Relaxed structures from a DFT study of SiCl4 adsorbed on Si0.5Ge0.5(100)-(2×1), with one H on each dimer atom

They can include metastable forms and reference structures, such as a clean host or a free molecule. Learned potentials proposed many of the starting structures, and made any amorphous part.

A slab (Cl4Ge28H24Si29), relaxed in r2SCAN+rVV10 with the first 32 atoms held:
85
Lattice="11.0667 0 0 0 11.0667 0 0 0 32" pbc="T T F"
H 3.598 0.842 5.015
H 9.121 0.841 5.006
H 4.704 1.916 5.021
H 10.257 1.954 5.036
H 0.807 3.582 5.037
H 6.372 3.599 5.017
H 1.93 4.685 5.029
H 7.483 4.721 5.046
H 9.133 6.326 5.044
H 3.584 6.371 5
H 4.724 7.489 5.036
H 10.237 7.505 5.044
H 0.831 9.102 5.049
H 6.342 9.119 5.042
H 1.928 10.234 5.017
H 7.467 10.225 5.018
Ge 2.767 0 5.959
Ge 8.3 0 5.959
Si 0 2.767 5.959
Ge 5.533 2.767 5.959
Ge 2.767 5.533 5.959
Si 8.3 5.533 5.959
Si 0 8.3 5.959
Si 5.533 8.3 5.959
Si 1.383 1.383 7.343
Ge 6.917 1.383 7.343
Si 4.15 4.15 7.343
Ge 9.683 4.15 7.343
Si 1.383 6.917 7.343
Si 6.917 6.917 7.343
Ge 4.15 9.683 7.343
Ge 9.683 9.683 7.343
Si 2.724 2.807 8.676
Si 0.051 5.512 8.704
Ge 5.533 5.533 8.72
Ge 2.753 8.277 8.74
Si 8.259 8.302 8.689
Si 5.549 11.047 8.715
Ge 11.065 0.047 8.759
Ge 8.334 2.741 8.786
Ge 4.117 1.384 9.987
Ge 9.666 6.898 9.988
Si 1.367 4.127 10.14
Si 6.934 4.163 10.057
Si 1.396 9.702 10.053
Si 9.722 1.405 10.227
Ge 4.156 6.912 10.219
Ge 6.906 9.666 10.167
Ge 5.535 2.778 11.362
Si 8.28 5.54 11.358
Ge 11.056 8.325 11.361
Si 2.766 11.056 11.356
Si 0.04 2.767 11.591
Ge 2.726 5.488 11.625
Si 5.531 8.299 11.629
Ge 8.347 11.065 11.622
Si 1.463 1.285 12.833
Si 6.98 6.838 12.833
Si 4.081 9.764 12.826
Ge 6.839 1.438 12.918
Ge 9.631 4.241 12.863
Ge 1.282 6.988 12.936
Si 9.781 9.617 12.899
Ge 4.227 4.071 12.956
Si 5.019 0.434 14.088
Ge 3.291 2.147 14.137
Si 6.067 5.078 14.114
Si 10.493 6.083 14.126
Ge 8.775 7.807 14.098
Ge 2.267 8.878 14.125
Si 0.508 10.588 14.074
Ge 7.773 3.321 14.161
H 5.368 0.024 15.48
H 5.734 5.496 15.507
H 10.777 5.741 15.544
H 8.355 8.173 15.53
H 0.158 10.987 15.469
H 2.92 2.429 15.596
H 8.165 2.973 15.606
H 2.671 8.547 15.571
Cl 2.573 5.327 16.408
Cl 0.185 2.998 16.574
Si 1.411 4.211 17.638
Cl 2.6 3.079 18.818
Cl 0.288 5.444 18.781

A slab (Cl4Ge28H24Si29), relaxed in r2SCAN+rVV10 with the first 32 atoms held:
85
Lattice="11.0667 0 0 0 11.0667 0 0 0 32" pbc="T T F"
H 3.598 0.842 5.015
H 9.121 0.841 5.006
H 4.704 1.916 5.021
H 10.257 1.954 5.036
H 0.807 3.582 5.037
H 6.372 3.599 5.017
H 1.93 4.685 5.029
H 7.483 4.721 5.046
H 9.133 6.326 5.044
H 3.584 6.371 5
H 4.724 7.489 5.036
H 10.237 7.505 5.044
H 0.831 9.102 5.049
H 6.342 9.119 5.042
H 1.928 10.234 5.017
H 7.467 10.225 5.018
Ge 2.767 0 5.959
Ge 8.3 0 5.959
Si 0 2.767 5.959
Ge 5.533 2.767 5.959
Ge 2.767 5.533 5.959
Si 8.3 5.533 5.959
Si 0 8.3 5.959
Si 5.533 8.3 5.959
Si 1.383 1.383 7.343
Ge 6.917 1.383 7.343
Si 4.15 4.15 7.343
Ge 9.683 4.15 7.343
Si 1.383 6.917 7.343
Si 6.917 6.917 7.343
Ge 4.15 9.683 7.343
Ge 9.683 9.683 7.343
Si 2.724 2.807 8.676
Si 0.051 5.512 8.705
Ge 5.533 5.533 8.72
Ge 2.753 8.277 8.741
Si 8.259 8.302 8.689
Si 5.549 11.047 8.715
Ge 11.065 0.046 8.759
Ge 8.334 2.741 8.786
Ge 4.117 1.384 9.987
Ge 9.666 6.899 9.989
Si 1.367 4.127 10.14
Si 6.934 4.164 10.057
Si 1.396 9.702 10.054
Si 9.721 1.404 10.228
Ge 4.157 6.913 10.219
Ge 6.906 9.666 10.168
Ge 5.536 2.778 11.363
Si 8.28 5.541 11.358
Ge 11.056 8.325 11.362
Si 2.766 11.056 11.356
Si 0.039 2.767 11.591
Ge 2.726 5.489 11.624
Si 5.532 8.3 11.63
Ge 8.346 11.064 11.624
Si 1.462 1.285 12.832
Si 6.98 6.838 12.835
Si 4.081 9.766 12.828
Ge 6.838 1.439 12.921
Ge 9.631 4.242 12.864
Ge 1.283 6.988 12.936
Si 9.781 9.617 12.902
Ge 4.227 4.073 12.955
Si 5.017 0.436 14.091
Ge 3.288 2.15 14.136
Si 6.067 5.078 14.115
Si 10.496 6.081 14.128
Ge 8.777 7.805 14.101
Ge 2.268 8.878 14.126
Si 0.509 10.588 14.075
Ge 7.773 3.322 14.163
H 5.366 0.027 15.483
H 5.732 5.495 15.509
H 10.786 5.734 15.545
H 8.356 8.173 15.532
H 0.159 10.988 15.47
H 2.914 2.441 15.592
H 8.167 2.974 15.608
H 2.671 8.547 15.572
Cl 2.572 5.325 16.49
Cl 0.188 2.995 16.631
Si 1.45 4.157 17.708
Cl 2.672 2.975 18.802
Cl 0.364 5.342 18.934

A slab (Cl4Ge28H24Si29), relaxed in r2SCAN+rVV10 with the first 32 atoms held:
85
Lattice="11.0667 0 0 0 11.0667 0 0 0 32" pbc="T T F"
H 3.598 0.842 5.015
H 9.121 0.841 5.006
H 4.704 1.916 5.021
H 10.257 1.954 5.036
H 0.807 3.582 5.037
H 6.372 3.599 5.017
H 1.93 4.685 5.029
H 7.483 4.721 5.046
H 9.133 6.326 5.044
H 3.584 6.371 5
H 4.724 7.489 5.036
H 10.237 7.505 5.044
H 0.831 9.102 5.049
H 6.342 9.119 5.042
H 1.928 10.234 5.017
H 7.467 10.225 5.018
Ge 2.767 0 5.959
Ge 8.3 0 5.959
Si 0 2.767 5.959
Ge 5.533 2.767 5.959
Ge 2.767 5.533 5.959
Si 8.3 5.533 5.959
Si 0 8.3 5.959
Si 5.533 8.3 5.959
Si 1.383 1.383 7.343
Ge 6.917 1.383 7.343
Si 4.15 4.15 7.343
Ge 9.683 4.15 7.343
Si 1.383 6.917 7.343
Si 6.917 6.917 7.343
Ge 4.15 9.683 7.343
Ge 9.683 9.683 7.343
Si 2.725 2.807 8.674
Si 0.051 5.513 8.702
Ge 5.533 5.534 8.722
Ge 2.754 8.278 8.743
Si 8.257 8.302 8.688
Si 5.549 11.045 8.714
Ge 11.065 0.044 8.761
Ge 8.332 2.741 8.787
Ge 4.117 1.383 9.983
Ge 9.665 6.899 9.984
Si 1.373 4.134 10.133
Si 6.933 4.164 10.061
Si 1.397 9.701 10.058
Si 9.715 1.398 10.227
Ge 4.163 6.92 10.226
Ge 6.899 9.66 10.168
Ge 5.532 2.775 11.363
Si 8.28 5.546 11.357
Ge 11.053 8.321 11.362
Si 2.771 11.057 11.357
Si 0.042 2.77 11.569
Ge 2.733 5.496 11.625
Ge 8.335 11.053 11.623
Si 5.534 8.303 11.652
Si 1.459 1.297 12.811
Ge 9.643 4.239 12.84
Si 4.077 9.777 12.85
Ge 6.828 1.427 12.919
Si 6.992 6.835 12.855
Ge 1.286 6.991 12.938
Si 9.771 9.608 12.9
Ge 4.231 4.075 12.955
Si 4.996 0.461 14.113
Ge 3.256 2.177 14.146
Ge 7.801 3.299 14.137
Si 6.097 5.044 14.104
Si 10.522 6.049 14.136
Ge 8.802 7.785 14.123
Ge 2.234 8.907 14.118
Si 0.486 10.614 14.051
H 0.144 11.023 15.446
H 5.354 0.062 15.506
H 5.808 5.402 15.518
H 10.849 5.645 15.534
H 2.824 2.51 15.583
H 8.203 2.962 15.582
H 8.389 8.16 15.554
H 2.576 8.622 15.585
Cl 2.953 5.734 16.426
Cl 5.306 8.095 16.627
Si 4.114 6.834 17.671
Cl 5.27 5.588 18.766
Cl 2.922 7.917 18.893

A slab (Cl4Ge28H24Si29), relaxed in r2SCAN+rVV10 with the first 32 atoms held:
85
Lattice="11.0667 0 0 0 11.0667 0 0 0 32" pbc="T T F"
H 3.598 0.842 5.015
H 9.121 0.841 5.006
H 4.704 1.916 5.021
H 10.257 1.954 5.036
H 0.807 3.582 5.037
H 6.372 3.599 5.017
H 1.93 4.685 5.029
H 7.483 4.721 5.046
H 9.133 6.326 5.044
H 3.584 6.371 5
H 4.724 7.489 5.036
H 10.237 7.505 5.044
H 0.831 9.102 5.049
H 6.342 9.119 5.042
H 1.928 10.234 5.017
H 7.467 10.225 5.018
Ge 2.767 0 5.959
Ge 8.3 0 5.959
Si 0 2.767 5.959
Ge 5.533 2.767 5.959
Ge 2.767 5.533 5.959
Si 8.3 5.533 5.959
Si 0 8.3 5.959
Si 5.533 8.3 5.959
Si 1.383 1.383 7.343
Ge 6.917 1.383 7.343
Si 4.15 4.15 7.343
Ge 9.683 4.15 7.343
Si 1.383 6.917 7.343
Si 6.917 6.917 7.343
Ge 4.15 9.683 7.343
Ge 9.683 9.683 7.343
Si 2.724 2.805 8.674
Si 0.049 5.511 8.702
Ge 5.535 5.532 8.721
Ge 2.753 8.279 8.742
Si 8.259 8.304 8.688
Si 5.551 11.047 8.713
Ge 11.064 0.046 8.762
Ge 8.334 2.739 8.789
Ge 4.118 1.383 9.983
Ge 9.664 6.898 9.985
Si 1.361 4.121 10.134
Si 6.936 4.162 10.062
Si 1.395 9.703 10.059
Si 9.716 1.398 10.235
Ge 4.164 6.919 10.219
Ge 6.913 9.673 10.168
Ge 5.537 2.771 11.363
Si 8.283 5.543 11.359
Ge 11.049 8.324 11.361
Si 2.77 11.059 11.357
Si 0.034 2.761 11.592
Ge 2.724 5.486 11.602
Si 5.544 8.311 11.63
Ge 8.345 11.062 11.646
Si 1.462 1.284 12.833
Si 6.99 6.847 12.835
Si 4.092 9.775 12.828
Ge 6.828 1.442 12.943
Ge 4.217 4.074 12.933
Ge 9.628 4.238 12.865
Ge 1.286 6.976 12.914
Si 9.784 9.605 12.921
Si 4.995 0.453 14.113
Ge 3.265 2.179 14.149
Si 6.042 5.097 14.092
Si 10.527 6.054 14.137
Ge 8.797 7.78 14.124
Ge 2.287 8.852 14.103
Si 0.539 10.56 14.062
Ge 7.746 3.352 14.156
H 5.339 0.034 15.504
H 5.698 5.505 15.487
H 10.875 5.672 15.536
H 0.246 10.921 15.475
H 2.856 2.528 15.587
H 8.1 3.063 15.62
H 8.367 8.141 15.554
H 2.679 8.515 15.551
Cl 8.53 0.226 16.574
Cl 10.886 2.588 16.572
Si 9.783 1.335 17.719
Cl 11.025 0.101 18.729
Cl 8.694 2.426 19.026
